Relaxed structures from a DFT study of interstitial H in amorphous In-Ga-Zn oxide (In:Ga:Zn = 1:3:6)

They can include metastable forms and reference structures, such as a clean host or a free molecule. Learned potentials proposed many of the starting structures, and made any amorphous part.

A periodic cell (Ga21HIn7O84Zn42, charge +1), relaxed in r2SCAN:
155
Lattice="12.3828 0 0 0 12.3828 0 0 0 12.3828" pbc="T T T"
Zn 0.312 3.827 0.134
O 10.728 3.853 0.27
O 0.29 1.95 0.397
O 3.248 8.876 0.482
O 3.729 2.875 0.569
O 0.712 7.542 0.556
Ga 7.785 10.414 0.641
O 3.138 5.512 0.705
O 11.775 9.892 0.736
Ga 1.286 9.345 0.791
Ga 5.044 1.65 0.862
O 9.804 6.699 0.986
Zn 10.543 8.442 0.958
Zn 11.328 11.756 0.983
Ga 4.972 9.044 1.123
O 6.829 2.066 1.151
O 2.412 12.344 1.196
Zn 7.434 3.846 1.292
Zn 4.827 6.166 1.348
O 9.995 0.735 1.364
Zn 8.108 0.625 1.626
Ga 1.219 1.241 1.762
Zn 2.477 4.191 2.022
O 0.404 4.88 1.964
Zn 10.93 4.105 2.168
O 6.338 5.239 2.225
Zn 8.449 6.104 2.199
Ga 0.46 6.708 2.175
O 7.783 11.124 2.3
O 4.99 7.751 2.535
O 4.702 10.298 2.529
O 12.36 0.091 2.557
O 4.724 1.212 2.643
O 8.959 4.242 2.56
O 1.687 9.612 2.554
Zn 3.697 11.907 2.619
O 1.845 2.537 2.978
O 11.456 7.721 3.039
Zn 10.688 0.856 3.283
O 1.75 7.096 3.446
Zn 3.303 8.789 3.357
Zn 6.33 10.738 3.529
Zn 1.067 11.194 3.48
O 8.414 1.493 3.641
Zn 6.447 1.571 3.586
O 3.646 4.549 3.618
O 11.024 2.834 3.704
Zn 3.684 2.393 3.848
Ga 5.497 4.78 3.802
O 8.33 7.112 3.836
Zn 6.398 7.698 3.904
Ga 9.169 3.127 4.035
O 2.628 12.044 4.219
Ga 10.128 7.456 4.286
Zn 0.584 8.488 4.288
Zn 0.489 2.968 4.432
O 5.751 3.133 4.51
Zn 2.291 5.657 4.536
O 10.179 12.078 4.743
O 6.433 12.313 4.676
O 6.565 9.332 4.901
O 0.297 10.256 4.955
O 6.039 6.052 5.054
Zn 8.319 12.296 5.119
O 10.269 5.961 5.338
O 3.283 9.045 5.257
O 9.992 8.989 5.347
Ga 10.982 10.628 5.408
O 8.482 3.767 5.539
O 0.599 1.436 5.618
O 1.106 4.454 5.615
Ga 2.223 0.602 5.683
O 3.776 1.659 5.727
In 8.112 5.802 5.862
Zn 4.96 9.508 6.041
Zn 5.285 0.334 6.144
Zn 8.157 9.327 6.062
O 0.253 7.677 6.188
Zn 5.079 3.064 6.344
O 2.923 6.3 6.268
Zn 4.824 6.302 6.564
In 11.887 5.607 6.675
In 2.213 8.2 6.819
O 8.411 11.175 6.789
O 7.889 7.607 7.07
O 6.338 1.792 7.187
Zn 12.23 2.046 7.233
Zn 8.022 2.899 7.191
Ga 2.394 4.667 7.215
Zn 11.068 8.504 7.169
O 5.242 11.081 7.189
O 11.234 10.461 7.272
O 4.346 4.47 7.406
O 4.941 8.037 7.421
O 2.207 12.313 7.441
O 11.389 3.701 7.811
O 7.513 4.851 7.752
Zn 0.624 11.116 7.769
O 9.284 1.654 8.03
O 10.631 6.797 8.021
Zn 9.991 12.016 7.954
O 1.805 3.011 8.144
Zn 7.031 11.042 8.134
O 1.143 5.675 8.19
Ga 6.538 7.951 8.323
O 2.053 9.712 8.271
O 11.939 0.422 8.402
Zn 3.757 11.25 8.394
Ga 2.516 1.417 8.634
Zn 8.917 5.939 8.69
O 4.202 0.918 8.913
Zn 5.786 4.649 8.915
Ga 5.894 1.51 8.979
Ga 10.159 2.812 9.152
O 7.163 9.411 9.237
In 0.422 4.229 9.489
O 6.078 6.632 9.558
O 9.296 11.281 9.632
Zn 11.493 7.249 9.692
O 6.697 12.337 9.661
O 6.341 3.012 9.843
O 9.424 4.371 9.827
O 11.133 9.056 9.887
Zn 2.61 9.304 10.099
O 1.764 0.799 10.221
Ga 12.305 0.824 10.202
O 11.693 2.568 10.233
In 9.043 9.238 10.21
O 4.098 10.747 10.303
O 4.367 4.899 10.418
O 8.86 7.069 10.386
Ga 8.459 0.2 10.548
O 2.883 7.468 10.622
Ga 4.542 6.71 10.651
Zn 7.904 3.404 10.81
O 11.956 5.828 10.785
O 9.141 1.852 10.862
Zn 11.893 10.296 11.071
O 1.653 4.348 11.222
Ga 5.763 11.404 11.163
Zn 7.203 6.638 11.351
O 1.483 10.238 11.449
O 11.467 12.149 11.393
In 9.945 5.501 11.643
Zn 1.494 6.369 11.603
In 2.798 11.995 11.59
Ga 3.429 4.17 11.752
O 4.766 0.319 12.018
O 7.568 11.986 12.038
O 7.829 4.891 12.075
H 3.216 8.244 12.114
O 5.522 7.196 12.182
Zn 10.612 1.913 12.305
O 9.059 9.367 12.322
O 6.098 9.914 12.342

A periodic cell (Ga21HIn7O84Zn42, charge +1), relaxed in HSE06:
155
Lattice="12.3828 0 0 0 12.3828 0 0 0 12.3828" pbc="T T T"
Zn 0.304 3.824 0.122
O 10.723 3.847 0.27
O 0.288 1.951 0.402
O 3.252 8.869 0.48
O 3.742 2.893 0.57
O 0.72 7.536 0.562
Ga 7.767 10.419 0.63
O 3.146 5.519 0.693
O 11.774 9.884 0.737
Ga 1.286 9.334 0.789
Ga 5.037 1.655 0.869
Zn 10.523 8.447 0.943
O 9.789 6.703 0.961
Zn 11.345 11.761 0.978
Ga 4.957 9.078 1.141
O 6.821 2.063 1.167
O 2.411 12.361 1.19
Zn 7.425 3.847 1.295
Zn 4.838 6.192 1.333
O 9.995 0.726 1.363
Zn 8.112 0.622 1.636
Ga 1.218 1.249 1.766
Zn 2.49 4.201 2.019
O 0.408 4.879 1.953
Zn 10.935 4.093 2.165
O 6.326 5.237 2.226
Zn 8.464 6.1 2.198
Ga 0.462 6.701 2.173
O 7.771 11.117 2.286
O 5.004 7.772 2.525
O 1.688 9.613 2.545
O 4.689 10.316 2.542
O 12.364 0.095 2.553
O 4.717 1.217 2.644
O 8.962 4.241 2.557
Zn 3.679 11.924 2.631
O 1.844 2.542 2.979
O 11.445 7.686 3.043
Zn 10.688 0.852 3.28
O 1.741 7.092 3.447
Zn 3.297 8.804 3.366
Zn 6.33 10.743 3.53
Zn 1.059 11.189 3.481
O 8.412 1.5 3.641
Zn 6.441 1.58 3.595
O 3.639 4.567 3.62
O 11.02 2.834 3.705
Zn 3.684 2.401 3.848
Ga 5.488 4.786 3.798
O 8.338 7.1 3.836
Zn 6.405 7.692 3.905
Ga 9.169 3.129 4.027
O 2.609 12.043 4.231
Ga 10.127 7.441 4.297
Zn 0.561 8.474 4.276
Zn 0.491 2.97 4.438
O 5.729 3.141 4.504
Zn 2.289 5.669 4.556
O 10.174 12.064 4.732
O 6.437 12.319 4.675
O 6.562 9.332 4.893
O 0.274 10.239 4.933
O 6.037 6.048 5.05
Zn 8.321 12.298 5.125
O 3.288 9.038 5.268
O 9.995 8.98 5.343
O 10.267 5.96 5.361
Ga 10.973 10.622 5.405
O 8.469 3.772 5.52
O 0.609 1.452 5.633
O 1.101 4.463 5.628
Ga 2.223 0.609 5.69
O 3.777 1.651 5.722
In 8.109 5.795 5.862
Zn 8.156 9.319 6.05
Zn 5.297 0.334 6.148
Zn 4.969 9.499 6.055
O 0.257 7.67 6.186
Zn 5.068 3.057 6.344
O 2.911 6.314 6.291
Zn 4.814 6.307 6.557
In 11.888 5.607 6.686
In 2.198 8.211 6.807
O 8.409 11.165 6.787
O 7.896 7.595 7.053
Zn 11.07 8.497 7.149
O 6.339 1.799 7.188
Zn 8.031 2.904 7.183
Ga 2.385 4.672 7.225
O 5.247 11.082 7.194
Zn 12.241 2.047 7.254
O 11.24 10.461 7.262
O 4.335 4.473 7.395
O 4.97 8.031 7.419
O 2.209 12.322 7.448
O 7.528 4.853 7.743
O 11.398 3.708 7.822
Zn 0.627 11.118 7.776
O 9.303 1.666 8.022
O 10.641 6.798 8.02
Zn 9.994 12.006 7.963
Zn 7.038 11.031 8.146
O 1.807 3.013 8.158
O 1.134 5.668 8.197
Ga 6.559 7.931 8.317
O 2.044 9.698 8.266
O 11.949 0.419 8.417
Zn 3.769 11.276 8.399
Ga 2.513 1.42 8.644
Zn 8.932 5.927 8.692
O 4.203 0.938 8.903
Zn 5.78 4.644 8.908
Ga 5.896 1.512 8.975
Ga 10.171 2.811 9.152
O 7.189 9.387 9.223
In 0.42 4.236 9.496
O 6.082 6.618 9.545
O 9.277 11.276 9.633
Zn 11.473 7.243 9.699
O 6.688 12.341 9.663
O 6.349 3.011 9.83
O 9.433 4.361 9.831
O 11.12 9.051 9.912
Zn 2.617 9.31 10.098
O 1.771 0.793 10.228
Ga 12.315 0.828 10.211
O 11.704 2.568 10.227
In 9.044 9.232 10.215
O 4.09 10.768 10.307
O 4.362 4.898 10.415
O 8.873 7.061 10.383
Ga 8.451 0.195 10.547
Ga 4.552 6.704 10.646
O 2.902 7.476 10.624
Zn 7.912 3.394 10.799
O 11.95 5.822 10.791
O 9.145 1.838 10.855
Zn 11.901 10.29 11.084
O 1.653 4.35 11.221
Ga 5.751 11.424 11.172
Zn 7.213 6.614 11.339
O 11.479 12.147 11.389
O 1.492 10.238 11.459
In 9.946 5.487 11.644
Zn 1.517 6.372 11.61
In 2.793 11.996 11.598
Ga 3.427 4.177 11.75
O 4.752 0.331 12.021
O 7.553 11.985 12.028
O 7.838 4.873 12.071
H 3.235 8.247 12.11
O 5.537 7.187 12.159
Zn 10.608 1.908 12.307
O 9.037 9.373 12.314
O 6.076 9.929 12.348

A periodic cell (Ga21In7O84Zn42), relaxed in r2SCAN:
154
Lattice="12.3828 0 0 0 12.3828 0 0 0 12.3828" pbc="T T T"
Zn 0.275 3.877 0.09
O 10.687 3.854 0.241
O 3.219 9.058 0.184
O 0.268 1.993 0.374
O 0.719 7.556 0.506
O 3.706 2.897 0.587
Ga 7.752 10.405 0.628
O 3.097 5.529 0.662
Ga 1.389 9.351 0.699
O 11.796 9.895 0.693
Ga 5.019 1.663 0.853
O 9.81 6.714 0.943
Zn 10.563 8.458 0.918
Ga 4.8 9.12 1.029
Zn 11.311 11.74 0.956
O 6.808 2.082 1.123
O 2.406 0.019 1.165
O 9.978 0.727 1.347
Zn 7.393 3.87 1.268
Zn 4.789 6.221 1.276
Zn 8.086 0.633 1.594
Ga 1.19 1.268 1.732
O 0.372 4.912 1.927
Zn 2.433 4.223 1.997
Zn 10.907 4.118 2.133
Ga 0.441 6.749 2.13
O 6.289 5.271 2.179
Zn 8.456 6.128 2.154
O 7.77 11.132 2.282
O 12.343 0.102 2.521
O 8.927 4.261 2.533
O 4.918 7.797 2.458
O 1.703 9.602 2.495
O 4.671 10.332 2.514
O 4.705 1.226 2.635
Zn 3.658 11.928 2.597
O 1.809 2.559 2.957
O 11.438 7.739 3.016
Zn 10.668 0.849 3.259
O 1.719 7.096 3.424
Zn 3.287 8.817 3.353
Zn 1.045 11.168 3.403
Zn 6.303 10.751 3.492
O 8.382 1.497 3.613
Zn 6.419 1.574 3.584
O 3.608 4.56 3.594
O 10.995 2.839 3.662
Zn 3.645 2.409 3.82
Ga 5.458 4.795 3.753
O 8.305 7.131 3.791
Zn 6.351 7.711 3.817
Ga 9.143 3.129 3.994
O 2.579 12.041 4.189
Ga 10.106 7.478 4.253
Zn 0.6 8.465 4.326
Zn 0.454 2.977 4.41
O 5.731 3.157 4.478
Zn 2.259 5.674 4.525
O 10.151 12.09 4.732
O 6.404 12.313 4.669
O 6.532 9.327 4.853
O 0.25 10.252 4.872
O 6.009 6.073 4.997
Zn 8.289 12.296 5.11
O 10.25 5.984 5.31
O 3.223 9.027 5.262
O 9.967 8.997 5.333
Ga 10.963 10.634 5.385
O 8.473 3.773 5.504
O 0.563 1.445 5.592
O 1.074 4.461 5.584
Ga 2.181 0.597 5.654
O 3.743 1.657 5.69
In 8.086 5.809 5.814
Zn 8.121 9.326 6.025
Zn 4.925 9.503 5.991
Zn 5.235 0.318 6.137
O 0.266 7.696 6.215
Zn 5.06 3.053 6.311
O 2.899 6.298 6.26
Zn 4.805 6.291 6.523
In 11.864 5.618 6.655
O 8.381 11.165 6.772
In 2.237 8.191 6.921
O 7.859 7.606 7.025
O 6.329 1.782 7.14
Zn 12.222 2.036 7.228
Zn 8.009 2.902 7.16
Ga 2.37 4.659 7.189
Zn 11.056 8.512 7.16
O 11.236 10.469 7.246
O 5.198 11.061 7.169
O 4.33 4.462 7.372
O 4.917 8.034 7.369
O 2.175 12.319 7.409
O 7.502 4.853 7.702
O 11.37 3.698 7.781
Zn 0.634 11.074 7.816
Zn 9.985 12.008 7.94
O 9.275 1.649 7.996
O 10.616 6.804 8.009
O 1.79 3.006 8.107
Zn 6.988 11.029 8.111
O 1.109 5.665 8.151
Ga 6.508 7.937 8.283
O 2.092 9.735 8.327
O 11.933 0.41 8.4
Zn 3.67 11.127 8.361
Ga 2.516 1.41 8.597
Zn 8.903 5.936 8.653
O 4.199 0.907 8.853
Ga 5.886 1.493 8.937
Zn 5.772 4.634 8.881
Ga 10.146 2.812 9.12
O 7.139 9.392 9.2
In 0.407 4.238 9.47
O 6.036 6.604 9.488
O 9.28 11.265 9.61
O 6.698 12.334 9.637
Zn 11.511 7.255 9.681
O 6.367 2.996 9.774
O 9.396 4.365 9.789
O 11.098 9.052 9.861
Ga 12.307 0.837 10.193
O 1.765 0.856 10.208
O 11.678 2.577 10.203
In 9.011 9.223 10.193
O 2.81 7.319 10.289
O 4.126 10.78 10.281
O 4.403 4.845 10.428
O 8.815 7.059 10.351
Ga 8.456 0.191 10.528
Zn 2.827 9.23 10.467
Ga 4.482 6.685 10.591
O 9.131 1.846 10.837
Zn 7.893 3.392 10.793
O 11.923 5.813 10.761
Zn 11.863 10.316 11.031
O 1.643 4.354 11.191
Ga 5.755 11.422 11.152
Zn 7.15 6.61 11.288
O 1.415 10.345 11.358
O 11.417 12.186 11.37
In 9.922 5.507 11.601
Zn 1.6 6.421 11.59
In 2.789 12.01 11.56
Ga 3.406 4.156 11.733
O 4.757 0.354 11.988
O 7.813 4.888 12.043
O 7.564 11.99 12.024
O 5.484 7.176 12.089
Zn 10.605 1.904 12.282
O 9.041 9.374 12.304
O 6.071 9.931 12.331

A periodic cell (Ga21HIn7O84Zn42, net moment 1 μB), relaxed in r2SCAN:
155
Lattice="12.3828 0 0 0 12.3828 0 0 0 12.3828" pbc="T T T"
Zn 0.267 3.86 0.156
O 10.682 3.896 0.251
O 0.278 1.969 0.354
O 3.762 2.905 0.561
O 2.998 5.484 0.636
O 0.759 7.558 0.568
H 3.656 9.108 0.676
O 11.715 9.904 0.71
Ga 5.068 1.661 0.824
Ga 1.132 9.374 0.754
Ga 7.714 10.07 0.766
Zn 10.471 8.448 0.879
Zn 11.258 11.787 0.917
O 9.834 6.685 0.986
O 2.45 0.023 1.14
O 6.853 2.11 1.117
Ga 5.328 8.771 1.171
O 9.958 0.783 1.283
Zn 7.474 3.912 1.322
Zn 4.668 6.075 1.35
Zn 8.056 0.534 1.361
Ga 1.193 1.234 1.721
O 7.131 8.378 1.732
Zn 2.422 4.168 1.992
O 0.343 4.918 1.96
Zn 8.178 6.515 2.017
Zn 10.798 4.311 2.143
O 6.252 5.255 2.155
Ga 0.412 6.738 2.18
O 7.81 11.172 2.23
O 1.93 9.724 2.317
O 12.321 0.081 2.488
O 4.821 10.219 2.456
Zn 3.735 11.79 2.521
O 4.751 1.145 2.581
O 8.89 4.423 2.593
O 4.681 7.584 2.605
O 1.828 2.529 2.938
O 11.438 7.739 3.053
Zn 10.611 0.913 3.204
Zn 3.262 8.714 3.357
Zn 1.07 11.156 3.353
Zn 6.503 1.574 3.482
O 1.683 7.14 3.471
Zn 6.417 10.744 3.48
O 10.997 2.902 3.623
O 3.605 4.562 3.562
O 8.456 1.552 3.656
Zn 6.418 7.779 3.692
Zn 3.701 2.342 3.758
Ga 5.462 4.808 3.757
O 8.329 7.044 3.931
Ga 9.151 3.222 3.996
O 2.6 12.064 4.096
Ga 10.107 7.417 4.279
Zn 0.439 2.996 4.371
O 5.712 3.127 4.413
Zn 0.52 8.378 4.448
Zn 2.288 5.665 4.507
O 6.451 12.334 4.624
O 10.187 12.081 4.671
O 0.242 10.21 4.76
O 6.542 9.331 4.861
O 5.997 6.08 4.992
Zn 8.338 12.35 5.072
O 3.205 9.106 5.25
O 10.316 5.942 5.343
Ga 10.966 10.617 5.326
O 9.992 8.967 5.353
O 8.455 3.809 5.525
Ga 2.207 0.598 5.587
O 0.594 1.46 5.559
O 1.092 4.464 5.586
O 3.769 1.64 5.657
In 8.062 5.834 5.801
Zn 8.135 9.316 6.018
Zn 4.936 9.513 5.959
Zn 5.289 0.336 6.082
O 2.9 6.311 6.247
Zn 5.065 3.062 6.264
O 0.282 7.713 6.311
Zn 4.811 6.301 6.496
In 11.878 5.616 6.689
O 8.412 11.184 6.73
In 2.285 8.213 6.891
O 6.317 1.805 7.147
O 7.839 7.613 7.06
O 5.227 11.082 7.132
Zn 12.247 2.065 7.188
Zn 7.99 2.926 7.156
Ga 2.374 4.658 7.176
Zn 11.046 8.54 7.201
O 11.269 10.501 7.189
O 4.321 4.455 7.35
O 4.872 8.047 7.381
O 2.198 12.315 7.353
O 7.452 4.879 7.729
O 11.38 3.698 7.804
Zn 0.632 11.141 7.755
Zn 9.986 12.044 7.887
O 9.268 1.671 7.969
O 10.594 6.81 8.023
O 1.78 2.995 8.1
Zn 7.021 11.067 8.07
O 1.131 5.652 8.18
Ga 6.476 7.97 8.296
O 2.079 9.758 8.306
O 11.942 0.447 8.368
Zn 3.749 11.234 8.354
Ga 2.509 1.401 8.559
Zn 8.863 5.961 8.658
O 4.192 0.909 8.854
Ga 5.884 1.507 8.944
Zn 5.743 4.66 8.885
Ga 10.122 2.812 9.12
O 7.148 9.434 9.165
In 0.394 4.214 9.477
O 6 6.676 9.557
O 9.319 11.297 9.568
O 6.699 12.34 9.616
Zn 11.506 7.237 9.671
O 6.309 3.017 9.809
O 9.387 4.377 9.792
O 11.142 9.053 9.804
Zn 2.694 9.291 10.145
O 1.766 0.789 10.16
Ga 12.305 0.841 10.169
O 11.641 2.561 10.226
In 9.022 9.262 10.151
O 4.085 10.767 10.277
O 4.321 4.895 10.386
O 8.792 7.091 10.37
Ga 8.446 0.16 10.538
O 2.791 7.434 10.509
Ga 4.444 6.716 10.634
O 9.103 1.84 10.823
Zn 7.866 3.402 10.797
O 11.946 5.835 10.79
Zn 11.902 10.277 10.998
O 1.606 4.287 11.19
Ga 5.811 11.393 11.167
Zn 7.119 6.649 11.333
O 11.537 12.107 11.345
O 1.552 10.191 11.498
In 2.833 12.032 11.547
In 9.894 5.529 11.604
Zn 1.511 6.366 11.601
Ga 3.38 4.131 11.7
O 4.804 0.365 11.941
O 7.79 4.915 12.037
O 7.585 11.879 12.009
O 5.399 7.14 12.19
O 9.155 9.471 12.217
O 6.073 9.859 12.186
Zn 10.588 1.98 12.264

A periodic cell (Ga21HIn7O84Zn42, net moment 1 μB), relaxed in HSE06:
155
Lattice="12.3828 0 0 0 12.3828 0 0 0 12.3828" pbc="T T T"
Zn 0.258 3.857 0.136
O 10.677 3.89 0.244
O 0.28 1.971 0.354
O 3.769 2.911 0.551
O 3.003 5.482 0.628
O 0.755 7.551 0.57
Ga 1.111 9.364 0.743
O 11.705 9.902 0.714
Ga 5.063 1.662 0.824
Ga 7.715 10.087 0.755
Zn 10.445 8.454 0.852
H 3.598 9.419 0.921
Zn 11.27 11.798 0.917
O 9.836 6.686 0.959
O 2.445 0.028 1.13
O 6.843 2.108 1.126
Ga 5.386 8.757 1.184
O 9.96 0.787 1.286
Zn 7.465 3.914 1.321
Zn 4.671 6.081 1.343
Zn 8.06 0.536 1.352
Ga 1.196 1.238 1.717
O 7.175 8.377 1.737
O 0.351 4.91 1.946
Zn 2.429 4.172 1.995
Zn 8.213 6.501 2.03
Zn 10.807 4.278 2.136
O 6.241 5.244 2.159
Ga 0.412 6.723 2.174
O 7.812 11.176 2.218
O 1.942 9.722 2.283
O 4.81 10.215 2.431
O 12.328 0.086 2.483
Zn 3.729 11.801 2.523
O 4.748 1.147 2.576
O 8.896 4.418 2.585
O 4.694 7.598 2.582
O 1.831 2.526 2.937
O 11.431 7.686 3.066
Zn 10.607 0.911 3.206
Zn 3.264 8.708 3.347
Zn 1.073 11.15 3.344
Zn 6.499 1.579 3.492
O 1.682 7.133 3.46
Zn 6.417 10.743 3.467
O 10.994 2.904 3.633
O 3.599 4.579 3.561
O 8.455 1.564 3.666
Zn 6.431 7.773 3.691
Zn 3.704 2.34 3.756
Ga 5.454 4.808 3.757
O 8.335 7.02 3.944
Ga 9.149 3.228 3.995
O 2.595 12.051 4.107
Ga 10.106 7.393 4.298
Zn 0.446 2.993 4.375
O 5.688 3.129 4.411
Zn 0.495 8.355 4.433
Zn 2.288 5.676 4.523
O 6.452 12.332 4.616
O 0.219 10.187 4.719
O 10.186 12.068 4.664
O 6.546 9.328 4.851
O 5.992 6.07 4.993
Zn 8.34 12.346 5.068
O 3.222 9.089 5.244
O 9.996 8.956 5.347
Ga 10.964 10.607 5.314
O 10.313 5.935 5.374
O 8.44 3.817 5.515
Ga 2.21 0.598 5.588
O 0.606 1.469 5.57
O 1.092 4.47 5.597
O 3.769 1.628 5.651
In 8.049 5.829 5.809
Zn 8.136 9.306 6.007
Zn 4.951 9.504 5.968
Zn 5.302 0.331 6.08
Zn 5.05 3.051 6.268
O 2.892 6.32 6.266
O 0.289 7.703 6.301
Zn 4.802 6.304 6.493
In 11.88 5.61 6.7
O 8.411 11.175 6.727
In 2.276 8.225 6.863
O 7.847 7.601 7.057
O 5.231 11.081 7.135
O 6.313 1.809 7.151
Zn 12.255 2.061 7.203
Zn 7.992 2.929 7.151
Ga 2.366 4.66 7.183
Zn 11.052 8.531 7.175
O 11.28 10.497 7.17
O 4.308 4.455 7.346
O 4.9 8.04 7.38
O 2.2 12.32 7.355
O 7.455 4.884 7.729
O 11.389 3.701 7.811
Zn 0.637 11.142 7.752
Zn 9.985 12.032 7.886
O 9.282 1.685 7.962
O 10.605 6.811 8.02
O 1.783 2.993 8.114
Zn 7.028 11.061 8.078
O 1.123 5.641 8.183
Ga 6.493 7.956 8.295
O 2.077 9.743 8.287
O 11.949 0.44 8.377
Zn 3.762 11.248 8.36
Ga 2.503 1.397 8.567
Zn 8.873 5.958 8.661
O 4.188 0.92 8.852
Ga 5.88 1.505 8.943
Zn 5.734 4.659 8.888
Ga 10.131 2.812 9.119
O 7.168 9.417 9.155
In 0.391 4.218 9.479
O 6.001 6.68 9.566
O 9.302 11.296 9.562
O 6.69 12.34 9.619
Zn 11.486 7.234 9.675
O 6.307 3.014 9.8
O 9.392 4.37 9.793
O 11.128 9.052 9.824
Zn 2.68 9.296 10.132
In 9.022 9.261 10.145
O 1.768 0.774 10.165
Ga 12.311 0.842 10.173
O 11.65 2.56 10.217
O 4.076 10.774 10.284
O 4.332 4.907 10.406
O 8.803 7.089 10.371
Ga 8.438 0.158 10.532
O 2.805 7.445 10.522
Ga 4.451 6.725 10.645
O 9.101 1.832 10.814
Zn 7.868 3.398 10.783
O 11.937 5.829 10.787
Zn 11.89 10.283 11.01
O 1.608 4.293 11.181
Ga 5.804 11.399 11.182
Zn 7.122 6.641 11.33
O 11.532 12.116 11.343
O 1.544 10.187 11.496
In 9.891 5.516 11.602
Zn 1.521 6.369 11.599
In 2.83 12.026 11.551
Ga 3.375 4.135 11.698
O 4.793 0.364 11.947
O 7.791 4.909 12.031
O 7.576 11.884 12
O 5.396 7.172 12.197
O 9.143 9.485 12.198
O 6.067 9.863 12.196
Zn 10.585 1.974 12.259

A periodic cell (Ga21HIn7O84Zn42, charge -1), relaxed in r2SCAN:
155
Lattice="12.3828 0 0 0 12.3828 0 0 0 12.3828" pbc="T T T"
Zn 0.266 3.841 0.155
O 10.68 3.859 0.249
O 0.255 1.947 0.339
H 3.398 8.998 0.343
O 3.763 2.862 0.529
O 3.042 5.479 0.638
O 0.802 7.574 0.57
O 11.768 9.904 0.698
Ga 5.08 1.65 0.844
Ga 1.22 9.39 0.765
Zn 10.548 8.43 0.854
Ga 7.689 9.744 0.915
Zn 11.243 11.758 0.925
O 10.091 6.607 1.006
Ga 4.817 8.991 1.055
O 2.4 12.381 1.138
O 6.873 2.047 1.185
Zn 8.024 0.364 1.296
O 9.915 0.731 1.281
Zn 7.442 3.896 1.32
Zn 4.739 6.156 1.291
Ga 1.165 1.232 1.72
O 7.359 8.084 1.727
O 0.369 4.938 1.949
Zn 2.428 4.201 2.003
Zn 10.82 4.353 2.12
O 6.15 5.135 2.127
Zn 8.426 6.459 2.072
Ga 0.414 6.764 2.182
O 7.792 11.034 2.225
O 1.817 9.695 2.426
O 12.28 0.1 2.501
O 4.69 7.699 2.499
O 4.723 10.286 2.497
O 4.73 1.177 2.604
O 8.888 4.454 2.576
Zn 3.679 11.863 2.556
O 1.808 2.537 2.919
O 11.473 7.773 3.101
Zn 10.552 0.913 3.2
Zn 3.258 8.747 3.385
Zn 1.01 11.182 3.388
Zn 6.537 1.594 3.45
O 1.696 7.129 3.483
Zn 6.478 7.806 3.526
Zn 6.347 10.755 3.472
O 11.005 2.929 3.593
O 3.572 4.519 3.618
O 8.495 1.568 3.699
Zn 3.68 2.358 3.777
Ga 5.433 4.784 3.757
Ga 9.175 3.251 3.993
O 8.393 7.029 4.008
O 2.547 12.101 4.112
Ga 10.169 7.416 4.346
Zn 0.436 3 4.368
O 5.739 3.117 4.428
Zn 2.268 5.665 4.53
Zn 0.58 8.429 4.453
O 6.459 12.348 4.601
O 10.185 12.063 4.681
O 6.548 9.295 4.819
O 0.27 10.247 4.861
O 5.991 6.085 4.95
Zn 8.336 12.337 5.083
O 3.208 9.107 5.278
O 10.38 5.911 5.359
O 10.017 8.966 5.406
Ga 10.972 10.621 5.374
O 8.478 3.824 5.523
Ga 2.196 0.616 5.616
O 0.584 1.481 5.578
O 1.108 4.448 5.609
O 3.771 1.639 5.671
In 8.048 5.84 5.799
Zn 4.965 9.495 5.939
Zn 8.128 9.293 5.984
Zn 5.299 0.332 6.067
Zn 5.085 3.055 6.26
O 2.91 6.315 6.261
O 0.309 7.734 6.333
Zn 4.824 6.317 6.458
In 11.912 5.625 6.717
O 8.409 11.161 6.726
In 2.31 8.214 6.933
O 6.332 1.797 7.143
Zn 8.011 2.921 7.142
O 7.852 7.611 7.08
O 5.236 11.075 7.117
Zn 12.254 2.071 7.215
Ga 2.402 4.65 7.184
Zn 11.072 8.548 7.239
O 11.273 10.513 7.239
O 4.343 4.455 7.331
O 4.883 8.052 7.377
O 2.207 12.319 7.371
O 7.479 4.865 7.718
O 11.397 3.707 7.82
Zn 0.651 11.141 7.776
Zn 9.999 12.044 7.899
O 9.296 1.672 7.96
O 10.612 6.817 8.047
O 1.806 2.994 8.119
Zn 7.03 11.043 8.075
O 1.161 5.646 8.188
Ga 6.483 7.961 8.305
O 2.115 9.772 8.339
O 11.966 0.456 8.395
Zn 3.782 11.215 8.374
Ga 2.519 1.393 8.581
Zn 8.867 5.976 8.661
O 4.2 0.895 8.879
Ga 5.896 1.494 8.937
Zn 5.762 4.643 8.862
Ga 10.142 2.814 9.123
O 7.133 9.421 9.206
In 0.423 4.218 9.492
O 6.011 6.623 9.504
O 9.314 11.287 9.559
O 6.705 12.332 9.586
Zn 11.515 7.245 9.703
O 6.329 3.006 9.802
O 9.396 4.38 9.783
O 11.137 9.056 9.832
O 1.781 0.79 10.186
Ga 12.318 0.849 10.204
O 11.66 2.572 10.227
Zn 2.735 9.271 10.191
In 9.018 9.27 10.192
O 4.293 4.847 10.333
O 4.141 10.741 10.305
O 8.791 7.085 10.4
O 2.783 7.388 10.416
Ga 8.438 0.17 10.503
Ga 4.444 6.671 10.569
O 9.115 1.843 10.803
Zn 7.881 3.414 10.788
O 11.965 5.827 10.789
Zn 11.93 10.281 11.011
O 1.617 4.282 11.215
Ga 5.861 11.347 11.227
O 11.508 12.11 11.346
Zn 7.121 6.659 11.381
O 1.554 10.216 11.477
In 9.922 5.508 11.596
Zn 1.559 6.367 11.625
In 2.862 12.024 11.553
Ga 3.401 4.124 11.705
O 7.581 11.863 11.947
O 4.825 0.312 11.998
O 7.823 4.904 12.053
O 5.387 7.121 12.092
Zn 10.561 1.947 12.288
O 9.164 9.43 12.259
O 6.063 9.822 12.325
